Relaxed structures from a DFT study of an O vacancy near the interface of nitrided SiO2 on the polar faces of 4H-SiC

They can include metastable forms and reference structures, such as a clean host or a free molecule. Learned potentials proposed many of the starting structures, and made any amorphous part.

A periodic cell (C83H3N13O61Si122), relaxed in r2SCAN:
282
Lattice="11.0972 0 0 -0.4268 11.089 0 -0.4669 -0.38 26.8402" pbc="T T T"
C 7.987 0.728 0.505
C 2.024 2.084 0.726
C 6.341 6.531 0.745
C 3.281 7.297 0.693
C 0.208 7.965 0.678
C 10.126 2.958 0.791
N 5.001 1.393 0.921
C 1.214 5.074 0.866
N 8.374 8.802 0.877
N 5.401 9.582 0.857
N 2.448 10.266 0.941
N 10.542 10.987 0.889
N 7.092 3.624 0.964
N 4.191 4.3 0.971
N 9.248 5.839 1.002
Si 7.102 10.026 1.234
Si 9.725 1.152 1.291
Si 6.679 1.918 1.338
Si 5.025 7.867 1.27
Si 1.992 8.566 1.328
Si 10.045 9.304 1.289
Si 1.575 0.341 1.357
Si 3.756 2.605 1.366
Si 0.76 3.351 1.43
Si 8.773 4.152 1.428
Si 5.84 4.793 1.429
Si 2.942 5.528 1.43
Si 8.047 7.092 1.398
Si 4.136 10.773 1.359
Si -0.16 6.266 1.461
C 1.576 0.391 3.247
C 9.68 1.147 3.201
C 6.71 1.869 3.232
C 4.992 7.785 3.19
C 1.991 8.509 3.225
C 10.124 9.252 3.203
C 7.128 10.044 3.171
C 4.141 10.745 3.246
C 3.712 2.604 3.26
C 0.742 3.347 3.294
C 8.829 4.101 3.294
C 5.855 4.841 3.296
C 2.881 5.575 3.296
C -0.121 6.301 3.313
C 7.979 7.071 3.273
Si 8.836 10.5 3.837
Si 6.276 0.153 3.871
Si 3.286 0.881 3.889
Si 0.297 1.616 3.88
Si 8.406 2.365 3.882
Si 5.427 3.101 3.894
Si 2.452 3.84 3.913
Si 10.545 4.575 3.92
Si 7.555 5.342 3.917
Si 4.583 6.075 3.901
Si 1.59 6.798 3.905
Si 9.689 7.551 3.901
Si 6.698 8.311 3.851
Si 3.709 9.017 3.859
Si 0.72 9.75 3.869
C 8.835 10.489 5.747
C 6.276 0.147 5.774
C 3.289 0.881 5.784
C 0.298 1.615 5.773
C 8.412 2.36 5.778
C 5.433 3.102 5.784
C 2.447 3.842 5.796
C 10.547 4.579 5.799
C 7.557 5.334 5.798
C 4.58 6.072 5.79
C 1.587 6.799 5.796
C 9.688 7.546 5.788
C 6.694 8.292 5.763
C 3.711 9.012 5.768
C 0.726 9.744 5.768
Si 1.58 0.378 6.394
Si 9.689 1.118 6.389
Si 6.707 1.868 6.411
Si 3.728 2.608 6.407
Si 0.734 3.343 6.405
Si 8.832 4.092 6.403
Si 5.852 4.832 6.417
Si 2.876 5.571 6.412
Si -0.129 6.313 6.408
Si 7.978 7.059 6.412
Si 4.995 7.793 6.412
Si 2.007 8.521 6.417
Si 10.116 9.267 6.405
Si 7.128 10.007 6.399
Si 4.141 10.737 6.407
C 1.584 0.371 8.276
C 9.69 1.11 8.27
C 6.707 1.868 8.302
C 3.733 2.609 8.287
C 0.736 3.342 8.287
C 8.827 4.094 8.277
C 5.848 4.827 8.307
C 2.878 5.568 8.292
C -0.133 6.315 8.286
C 7.981 7.051 8.307
C 4.993 7.784 8.306
C 2.006 8.517 8.317
C 10.119 9.267 8.302
C 7.127 10 8.296
C 4.14 10.733 8.306
Si -0.117 -0.1 8.933
Si 7.987 0.634 8.931
Si 4.998 1.371 8.936
Si 2.034 2.084 8.886
Si 10.093 2.843 8.866
Si 7.131 3.598 8.934
Si 4.145 4.332 8.946
Si 1.164 5.101 8.889
Si 9.267 5.81 8.931
Si 6.273 6.552 8.942
Si 0.292 8.028 8.949
Si 8.412 8.778 8.937
Si 5.421 9.501 8.943
Si 3.289 7.285 8.954
Si 2.43 10.241 8.951
C 2.045 2.071 10.749
C 10.086 2.839 10.717
C -0.109 -0.094 10.841
C 7.989 0.636 10.83
C 4.994 1.369 10.833
C 7.139 3.6 10.83
C 1.166 5.109 10.752
C 9.272 5.804 10.835
C 6.276 6.548 10.839
C 8.416 8.782 10.834
C 5.415 9.488 10.846
C 4.148 4.33 10.856
C 3.281 7.273 10.862
C 0.28 8.021 10.86
C 2.424 10.232 10.864
Si 0.733 3.337 11.156
Si 9.709 1.146 11.441
Si 6.701 1.875 11.443
Si 8.866 4.067 11.442
Si 7.991 7.05 11.441
Si 1.591 0.397 11.505
Si 3.705 2.602 11.464
Si 5.866 4.825 11.481
Si 2.847 5.543 11.491
Si -0.121 6.279 11.491
Si 4.987 7.754 11.495
Si 1.986 8.498 11.489
Si 10.119 9.283 11.481
Si 7.121 10.002 11.457
Si 4.141 10.729 11.464
C 0.735 3.328 12.881
C 9.726 1.171 13.342
C 6.686 1.883 13.312
C 7.999 7.059 13.307
C 7.113 10.009 13.345
C 3.689 2.609 13.375
C 8.902 4.051 13.365
C 5.906 4.831 13.398
C 2.828 5.502 13.431
C -0.128 6.253 13.447
C 4.97 7.722 13.419
C 1.971 8.485 13.375
C 10.113 9.312 13.395
C 4.137 10.712 13.356
C 1.593 0.415 13.5
Si 6.256 0.159 13.948
Si 0.36 1.838 13.906
Si 8.406 2.358 13.936
Si 2.215 3.735 13.895
Si -0.372 4.383 13.909
Si 7.663 5.332 13.934
Si 3.687 8.983 13.934
Si 3.335 0.887 14.017
Si 5.423 3.125 13.992
Si 9.676 7.582 13.968
Si 6.7 8.264 13.977
Si 8.805 10.554 13.956
Si 4.554 5.961 14.064
Si 1.569 6.73 14.083
Si 0.721 9.741 14.078
C 0.739 3.298 15.202
O 7.952 5.458 15.55
H 6.711 8.259 15.459
O 3.64 0.966 15.645
O 8.386 2.188 15.578
O 3.495 8.938 15.561
O 8.553 10.738 15.594
N 6.3 0.403 15.691
O 4.559 5.674 15.707
N 9.502 7.773 15.684
N 5.376 3.096 15.752
N 0.746 9.417 15.826
N 1.639 6.787 15.861
Si 7.917 0.75 16.206
Si 5.064 1.46 16.302
H 0.725 3.272 16.291
Si 2.143 8.425 16.297
Si 8.994 6.313 16.449
Si 5.026 4.485 16.737
O 10.368 5.432 16.692
Si -0.609 8.764 16.708
Si 0.621 6.24 17.176
O 6.162 5.131 17.703
O 0.029 7.661 17.731
O 7.881 0.862 17.786
O 8.255 6.736 17.797
O 2.592 8.389 17.826
O 9.795 9.695 17.832
O 4.947 1.516 17.923
O 3.944 3.926 17.855
O 1.18 5.627 18.594
Si 6.927 6.252 18.572
O 0.327 0.658 18.834
Si 4.053 2.59 18.782
O 6.007 7.565 18.81
O 2.581 1.968 18.994
Si 10.038 10.486 19.215
Si 7.61 0.345 19.286
O 6.051 10.26 19.326
Si 2.462 8.811 19.366
O 2.089 10.384 19.379
Si 1.772 0.721 19.577
O 9.024 -0.234 19.762
Si 5.541 8.772 19.787
O 7.502 5.583 19.924
Si 0.699 6.311 20.027
O 3.943 8.711 19.993
O 10.171 6.047 20.142
O 1.405 7.8 20.09
O 7.396 1.674 20.186
O 4.7 2.823 20.242
O -0.381 9.845 20.581
Si 8.841 5.359 20.812
O 8.979 3.737 21.085
O 1.484 0.87 21.176
O 6.171 8.435 21.229
O 1.25 5.613 21.388
Si 7.971 2.498 21.496
Si 5.147 2.558 21.774
Si 0.141 10.774 21.83
O 5.35 0.985 22.142
O 6.607 3.216 22.068
O 7.527 10.5 22.059
O 8.573 6.113 22.207
Si 6.627 9.251 22.53
O 10.412 0.352 22.589
Si 8.824 0.566 22.803
O 4 3.097 22.766
O 1.073 9.964 22.881
Si 1.318 5.765 22.991
O 2.375 6.903 23.433
O 7.468 8.234 23.421
O 5.369 9.815 23.374
Si 7.754 6.654 23.469
Si 5.235 0.222 23.569
O 1.843 4.361 23.566
O 6.381 5.809 23.636
O -0.078 6.135 23.713
O 3.671 0.159 23.883
Si 3.208 3.663 24.046
Si 1.949 10.353 24.193
O 8.536 0.174 24.393
O 4.569 7.361 24.736
O 6.069 0.963 24.778
O 4.221 4.706 24.758
Si 5.298 5.909 24.821
O 8.646 6.538 24.793
Si 2.964 7.519 24.798
O 2.462 9.028 24.937
O 2.674 2.536 25.082
Si 10.142 6.076 25.077
O 1.478 0.153 25.186
O -0.044 2.201 25.208
O 8.264 2.447 25.32
Si 7.567 0.945 25.454
O 10.006 4.501 25.463
Si 1.425 1.688 25.698
Si 9.74 2.948 25.82
O 2.513 6.68 26.121
O -0.283 7.173 26.104
O 6.141 5.885 26.194
H 0.796 4.699 26.617

A periodic cell (C83H3N13O61Si122, charge +2), relaxed in r2SCAN:
282
Lattice="11.0972 0 0 -0.4268 11.089 0 -0.4669 -0.38 26.8402" pbc="T T T"
C 7.991 0.692 0.607
C 2.05 2.065 0.702
C 6.362 6.533 0.729
C 3.296 7.293 0.702
C 0.222 7.945 0.686
C 10.129 2.934 0.761
C 1.212 5.061 0.841
N 5.017 1.38 0.916
N 7.109 3.606 0.937
N 8.383 8.788 0.884
N 5.417 9.567 0.866
N 2.458 10.252 0.932
N 10.554 10.974 0.891
N 4.201 4.291 0.95
N 9.259 5.832 0.99
Si 9.745 1.133 1.335
Si 5.038 7.858 1.289
Si 2.003 8.554 1.34
Si 10.055 9.29 1.302
Si 7.109 9.996 1.293
Si 1.59 0.328 1.361
Si 6.685 1.907 1.367
Si 3.774 2.594 1.369
Si 0.769 3.334 1.412
Si 8.786 4.139 1.421
Si 5.854 4.781 1.408
Si 2.947 5.515 1.421
Si 8.06 7.08 1.413
Si 4.148 10.761 1.368
Si -0.153 6.251 1.47
C 1.585 0.382 3.245
C 9.693 1.135 3.221
C 6.714 1.861 3.246
C 5 7.772 3.197
C 1.997 8.498 3.228
C 10.133 9.238 3.208
C 7.134 10.023 3.2
C 4.148 10.734 3.249
C 3.72 2.595 3.256
C 0.748 3.333 3.276
C 8.838 4.087 3.285
C 5.864 4.833 3.278
C 2.884 5.563 3.284
C -0.114 6.287 3.314
C 7.986 7.056 3.278
Si 6.28 0.141 3.886
Si 3.293 0.871 3.894
Si 0.308 1.606 3.889
Si 8.412 2.355 3.893
Si 5.432 3.096 3.898
Si 2.456 3.829 3.91
Si 10.551 4.56 3.92
Si 7.562 5.327 3.918
Si 4.587 6.06 3.9
Si 1.596 6.786 3.91
Si 9.695 7.537 3.91
Si 6.703 8.292 3.872
Si 3.715 9.006 3.868
Si 0.728 9.74 3.877
Si 8.844 10.484 3.855
C 6.277 0.136 5.783
C 3.291 0.871 5.785
C 0.302 1.606 5.777
C 8.413 2.349 5.783
C 5.433 3.094 5.785
C 2.446 3.832 5.792
C 10.549 4.566 5.798
C 7.558 5.32 5.798
C 4.58 6.058 5.788
C 1.588 6.787 5.797
C 9.689 7.533 5.793
C 6.695 8.277 5.774
C 3.712 9 5.773
C 0.728 9.734 5.772
C 8.838 10.476 5.756
Si 1.582 0.368 6.399
Si 9.691 1.107 6.394
Si 6.707 1.859 6.416
Si 3.727 2.599 6.41
Si 0.735 3.333 6.409
Si 8.833 4.081 6.408
Si 5.852 4.821 6.422
Si 2.876 5.559 6.416
Si -0.128 6.3 6.412
Si 7.979 7.044 6.421
Si 4.993 7.778 6.419
Si 2.008 8.509 6.422
Si 10.118 9.254 6.413
Si 7.128 9.994 6.408
Si 4.141 10.726 6.413
C 1.58 0.36 8.28
C 9.686 1.099 8.274
C 6.702 1.858 8.306
C 3.728 2.6 8.29
C 0.732 3.334 8.291
C 8.824 4.085 8.282
C 5.844 4.817 8.313
C 2.874 5.558 8.298
C -0.136 6.303 8.291
C 7.976 7.038 8.316
C 4.988 7.77 8.314
C 2.002 8.505 8.322
C 10.115 9.253 8.308
C 7.123 9.988 8.303
C 4.136 10.721 8.31
Si -0.122 -0.113 8.933
Si 7.981 0.623 8.932
Si 4.992 1.361 8.936
Si 2.029 2.075 8.886
Si 10.089 2.833 8.867
Si 7.126 3.588 8.937
Si 1.16 5.091 8.895
Si 9.264 5.801 8.937
Si 8.406 8.764 8.942
Si 5.415 9.488 8.946
Si 4.14 4.322 8.951
Si 6.267 6.54 8.951
Si 3.283 7.274 8.961
Si 0.288 8.016 8.954
Si 2.425 10.23 8.952
C 10.078 2.829 10.719
C -0.121 -0.109 10.843
C 7.978 0.624 10.833
C 4.983 1.359 10.834
C 2.034 2.062 10.75
C 7.129 3.59 10.838
C 1.157 5.102 10.762
C 9.265 5.796 10.846
C 8.403 8.767 10.842
C 4.138 4.322 10.868
C 6.265 6.536 10.856
C 3.269 7.266 10.877
C 0.271 8.011 10.87
C 5.404 9.475 10.852
C 2.414 10.223 10.867
Si 0.723 3.328 11.155
Si 9.7 1.135 11.433
Si 6.689 1.863 11.439
Si 8.858 4.058 11.438
Si 1.577 0.386 11.496
Si 3.693 2.591 11.461
Si 5.856 4.812 11.49
Si 2.836 5.535 11.5
Si -0.127 6.272 11.5
Si 7.98 7.037 11.452
Si 4.975 7.744 11.505
Si 1.974 8.493 11.496
Si 10.104 9.268 11.479
Si 7.109 9.989 11.455
Si 4.13 10.719 11.458
C 0.725 3.321 12.882
C 9.713 1.16 13.336
C 6.671 1.869 13.316
C 7.983 7.042 13.331
C 3.672 2.596 13.378
C 8.894 4.043 13.362
C 5.893 4.815 13.424
C 4.952 7.714 13.445
C 1.95 8.491 13.394
C 10.087 9.292 13.4
C 7.096 9.996 13.35
C 4.123 10.705 13.351
C 1.57 0.406 13.491
C 2.814 5.497 13.455
C -0.134 6.249 13.48
Si 6.239 0.144 13.942
Si 0.344 1.828 13.901
Si 8.396 2.351 13.911
Si 2.2 3.724 13.9
Si -0.38 4.371 13.908
Si 7.656 5.311 13.945
Si 3.669 8.987 13.942
Si 8.791 10.543 13.939
Si 3.309 0.87 13.997
Si 5.404 3.1 13.988
Si 9.657 7.566 13.984
Si 6.684 8.255 13.988
Si 4.539 5.95 14.074
Si 1.569 6.746 14.102
Si 0.68 9.747 14.073
C 0.723 3.28 15.205
H 6.703 8.255 15.474
O 3.596 0.922 15.633
O 8.368 2.191 15.557
O 7.977 5.406 15.578
O 3.465 8.999 15.574
O 8.552 10.723 15.586
N 6.286 0.38 15.708
O 4.539 5.649 15.737
N 9.48 7.731 15.726
N 5.33 3.045 15.765
N 0.659 9.459 15.839
N 1.667 6.866 15.901
Si 7.916 0.746 16.157
Si 5.011 1.404 16.292
H 0.706 3.252 16.294
Si 2.095 8.54 16.304
Si 9.052 6.237 16.45
Si 4.925 4.411 16.719
O 10.451 5.42 16.735
Si 10.428 8.764 16.736
Si 0.669 6.295 17.19
O 7.976 0.888 17.742
O 3.827 3.861 17.835
O 6.065 5.014 17.763
O 0.035 7.695 17.773
O 2.496 8.715 17.848
O 4.806 1.439 17.92
O 8.336 6.508 17.877
O 9.612 9.602 17.897
Si 6.936 6.104 18.51
O 1.287 5.703 18.608
O 0.418 0.422 18.78
Si 3.922 2.526 18.762
O 6.194 7.504 18.839
O 2.46 1.977 19.188
Si 9.997 10.401 19.239
Si 7.723 0.521 19.256
Si 2.576 8.936 19.417
O 6.207 10.367 19.366
Si 1.688 0.691 19.744
Si 5.709 8.822 19.67
O 2.219 10.467 19.799
O 9.097 -0.024 19.881
O 7.485 2.034 19.942
O 7.587 5.174 19.861
O 4.127 8.749 19.853
Si 0.863 6.405 20.026
O 10.287 6.253 20.103
O 1.609 7.849 20.15
O 4.671 2.77 20.179
O -0.453 9.633 20.568
Si 7.613 3.46 20.661
Si 9.044 5.557 20.799
O 6.391 8.479 21.116
O 9.089 3.951 21.162
O 1.052 0.796 21.27
O 1.274 5.657 21.408
Si 5.111 2.656 21.72
O 6.464 3.598 21.763
Si 0.148 10.437 21.87
O 8.522 6.472 22.002
O 5.566 1.175 22.197
Si 6.535 9.411 22.371
O 7.501 10.727 22.362
O 3.969 3.131 22.722
O 1.391 9.883 22.745
Si 1.336 5.811 23.02
O 10.048 10.382 22.996
O 5.192 9.801 23.106
O 7.717 8.591 23.309
Si 7.849 6.875 23.402
Si 5.318 0.274 23.527
O 2.304 7.019 23.468
Si 8.568 10.199 23.474
O 1.915 4.443 23.609
O 6.425 6.177 23.552
O -0.114 6.059 23.693
O 3.762 0.303 23.839
Si 3.275 3.727 24.057
Si 2.078 10.422 24.128
O 4.377 4.771 24.634
O 8.73 6.724 24.69
O 4.567 7.456 24.696
O 6.267 0.685 24.769
Si 5.351 6.048 24.79
Si 2.965 7.607 24.819
O 1.517 0.239 25.011
O 2.577 9.15 24.96
O 8.223 10.592 24.962
O 2.774 2.603 25.104
Si 10.136 6.028 25.089
O 8.457 2.069 25.181
O 0.07 2.316 25.18
O 9.786 4.462 25.381
Si 7.674 0.684 25.609
Si 1.506 1.729 25.676
Si 9.762 2.872 25.78
O 6.195 5.986 26.149
O 2.542 6.726 26.111
O -0.274 7.113 26.103
H 0.791 4.689 26.589

A periodic cell (C83H3N13O61Si122, charge +1, net moment 1 μB), relaxed in r2SCAN:
282
Lattice="11.0972 0 0 -0.4268 11.089 0 -0.4669 -0.38 26.8402" pbc="T T T"
C 7.982 0.707 0.551
C 2.022 2.071 0.729
C 3.283 7.291 0.7
C 0.207 7.955 0.691
C 10.118 2.944 0.79
C 6.338 6.523 0.756
N 5.002 1.384 0.923
C 1.208 5.065 0.863
N 8.372 8.792 0.886
N 5.402 9.57 0.866
N 2.448 10.257 0.941
N 10.54 10.978 0.896
N 7.093 3.612 0.962
N 4.189 4.291 0.97
N 9.248 5.831 1.003
Si 9.731 1.139 1.319
Si 5.024 7.857 1.289
Si 1.992 8.556 1.338
Si 10.044 9.294 1.302
Si 7.098 10.004 1.266
Si 1.575 0.329 1.37
Si 6.672 1.912 1.362
Si 3.757 2.597 1.374
Si 0.757 3.342 1.433
Si 8.771 4.145 1.437
Si 5.838 4.783 1.437
Si 2.939 5.519 1.433
Si 8.046 7.081 1.409
Si 4.136 10.763 1.37
Si -0.161 6.257 1.473
C 9.681 1.139 3.215
C 6.709 1.861 3.245
C 4.992 7.777 3.201
C 1.992 8.501 3.231
C 10.125 9.243 3.211
C 7.127 10.033 3.188
C 1.576 0.383 3.253
C 3.712 2.596 3.263
C 0.74 3.339 3.294
C 8.829 4.093 3.299
C 5.855 4.832 3.3
C 2.88 5.567 3.296
C -0.121 6.292 3.319
C 7.979 7.061 3.28
C 4.141 10.738 3.252
Si 6.275 0.144 3.884
Si 3.286 0.873 3.898
Si 0.299 1.609 3.891
Si 8.406 2.358 3.895
Si 5.425 3.095 3.905
Si 2.451 3.833 3.918
Si 10.545 4.567 3.928
Si 7.555 5.333 3.925
Si 4.582 6.066 3.909
Si 1.59 6.791 3.913
Si 9.689 7.543 3.91
Si 6.698 8.3 3.865
Si 3.709 9.01 3.869
Si 0.721 9.742 3.879
Si 8.837 10.49 3.851
C 6.277 0.141 5.783
C 3.29 0.876 5.789
C 0.3 1.61 5.779
C 8.412 2.354 5.785
C 5.433 3.096 5.791
C 2.447 3.836 5.799
C 10.548 4.572 5.804
C 7.558 5.327 5.804
C 4.58 6.065 5.794
C 1.588 6.793 5.8
C 9.689 7.54 5.794
C 6.695 8.285 5.771
C 3.712 9.006 5.775
C 0.727 9.739 5.774
C 8.837 10.483 5.755
Si 1.582 0.372 6.401
Si 9.69 1.113 6.397
Si 6.707 1.862 6.419
Si 3.728 2.603 6.414
Si 0.736 3.338 6.412
Si 8.834 4.087 6.41
Si 5.853 4.827 6.424
Si 2.876 5.566 6.418
Si -0.127 6.307 6.414
Si 7.979 7.053 6.42
Si 4.995 7.786 6.42
Si 2.009 8.515 6.424
Si 10.118 9.261 6.413
Si 7.129 10.001 6.408
Si 4.142 10.731 6.415
C 1.586 0.367 8.282
C 9.692 1.107 8.276
C 6.708 1.864 8.308
C 3.735 2.605 8.292
C 0.738 3.339 8.292
C 8.829 4.091 8.282
C 5.85 4.824 8.312
C 2.88 5.564 8.297
C -0.131 6.311 8.29
C 7.983 7.047 8.313
C 4.995 7.78 8.312
C 2.008 8.513 8.323
C 10.121 9.262 8.307
C 7.129 9.996 8.303
C 4.142 10.729 8.312
Si -0.114 -0.103 8.937
Si 7.989 0.631 8.936
Si 5 1.368 8.941
Si 2.037 2.081 8.891
Si 10.096 2.84 8.87
Si 7.133 3.595 8.938
Si 1.166 5.097 8.894
Si 9.27 5.807 8.935
Si 6.275 6.549 8.946
Si 8.415 8.774 8.942
Si 5.423 9.497 8.948
Si 4.147 4.329 8.95
Si 3.291 7.281 8.959
Si 0.295 8.024 8.954
Si 2.432 10.238 8.956
C 10.09 2.838 10.721
C -0.105 -0.096 10.844
C 7.992 0.635 10.835
C 4.996 1.367 10.838
C 2.048 2.07 10.753
C 7.142 3.599 10.834
C 1.169 5.108 10.757
C 9.275 5.803 10.838
C 6.279 6.547 10.844
C 8.419 8.78 10.838
C 4.151 4.329 10.861
C 3.284 7.272 10.867
C 0.284 8.02 10.865
C 5.418 9.486 10.851
C 2.428 10.231 10.87
Si 0.736 3.336 11.159
Si 9.713 1.145 11.441
Si 6.704 1.873 11.444
Si 8.869 4.066 11.442
Si 7.994 7.049 11.443
Si 1.594 0.396 11.506
Si 3.708 2.6 11.466
Si 5.869 4.824 11.482
Si 2.85 5.542 11.494
Si -0.117 6.278 11.492
Si 4.991 7.753 11.497
Si 1.99 8.497 11.493
Si 10.123 9.282 11.481
Si 7.125 10.001 11.459
Si 4.144 10.728 11.467
C 0.74 3.329 12.885
C 9.731 1.172 13.343
C 6.69 1.883 13.317
C 8.004 7.059 13.312
C 7.118 10.009 13.35
C 3.693 2.61 13.379
C 8.906 4.053 13.365
C 5.91 4.832 13.401
C 2.832 5.503 13.437
C 4.975 7.724 13.422
C 1.975 8.486 13.382
C 10.119 9.312 13.396
C 4.142 10.713 13.361
C 1.597 0.417 13.503
C -0.124 6.254 13.452
Si 6.262 0.158 13.948
Si 0.364 1.839 13.909
Si 8.412 2.362 13.929
Si 2.219 3.736 13.899
Si -0.369 4.383 13.908
Si 7.667 5.332 13.933
Si 3.692 8.983 13.936
Si 3.339 0.887 14.016
Si 5.427 3.126 13.988
Si 9.682 7.583 13.965
Si 6.705 8.265 13.979
Si 8.813 10.554 13.95
Si 4.559 5.966 14.06
Si 1.573 6.731 14.085
Si 0.726 9.745 14.077
C 0.74 3.302 15.206
H 6.716 8.259 15.462
O 3.645 0.964 15.647
O 8.395 2.198 15.575
O 7.955 5.457 15.554
O 3.503 8.94 15.565
O 8.568 10.738 15.594
N 6.312 0.405 15.701
O 4.568 5.686 15.71
N 9.514 7.776 15.685
N 5.38 3.098 15.754
N 0.75 9.428 15.833
N 1.639 6.793 15.87
Si 7.934 0.757 16.185
Si 5.067 1.46 16.293
H 0.724 3.278 16.296
Si 2.147 8.433 16.293
Si 8.995 6.32 16.442
Si 5.021 4.488 16.725
O 10.363 5.441 16.723
Si -0.604 8.771 16.706
Si 0.621 6.253 17.181
O 6.149 5.126 17.72
O 0.038 7.679 17.742
O 7.937 0.874 17.776
O 3.928 3.936 17.841
O 8.236 6.762 17.779
O 2.604 8.405 17.828
O 9.79 9.694 17.844
O 4.933 1.518 17.92
Si 6.889 6.304 18.524
O 1.175 5.651 18.613
Si 4.014 2.591 18.744
O 5.947 7.613 18.715
O 0.263 0.678 18.872
O 2.533 1.989 18.962
Si 7.621 0.318 19.236
Si 10.014 10.471 19.229
O 6.016 10.301 19.286
Si 2.457 8.844 19.354
O 2.049 10.41 19.362
Si 1.734 0.746 19.559
Si 5.517 8.801 19.722
O 8.557 10.792 19.797
O 7.452 5.727 19.934
Si 0.7 6.364 20.024
O 3.935 8.772 20.005
O 10.152 6.184 20.123
O 1.419 7.839 20.106
O 7.414 1.665 20.153
O 4.652 2.798 20.222
O -0.394 9.842 20.604
Si 8.822 5.516 20.764
O 8.948 3.848 20.924
O 6.232 8.449 21.127
O 1.473 0.885 21.173
Si 7.851 2.729 21.256
O 1.196 5.642 21.393
Si 5.075 2.569 21.755
Si 0.209 10.743 21.824
O 6.538 3.314 21.964
O 5.398 1.03 22.152
O 8.572 6.119 22.225
O 7.533 10.478 22.16
Si 6.565 9.193 22.494
O 10.477 0.28 22.675
O 3.959 3.1 22.76
O 1.15 9.949 22.863
Si 1.286 5.781 22.999
Si 8.951 0.234 23.065
O 5.277 9.778 23.25
O 2.337 6.924 23.439
O 7.388 8.197 23.412
Si 5.247 0.207 23.544
Si 7.737 6.627 23.495
O 1.822 4.372 23.558
O 6.391 5.746 23.652
O -0.11 6.124 23.728
O 3.691 0.206 23.882
Si 3.174 3.668 24.053
Si 1.993 10.361 24.199
O 8.632 -0.052 24.611
O 6.161 0.836 24.747
O 4.577 7.335 24.674
O 4.21 4.688 24.756
Si 5.291 5.884 24.826
O 8.637 6.563 24.809
Si 2.976 7.52 24.792
O 2.531 9.049 24.934
O 2.656 2.533 25.078
Si 10.123 6.058 25.101
O 1.482 0.146 25.163
O -0.044 2.183 25.202
O 8.305 2.32 25.268
O 9.947 4.472 25.44
Si 7.591 0.85 25.546
Si 1.424 1.673 25.709
Si 9.737 2.915 25.822
O 2.536 6.689 26.118
O -0.284 7.149 26.116
O 6.125 5.885 26.198
H 0.789 4.691 26.613
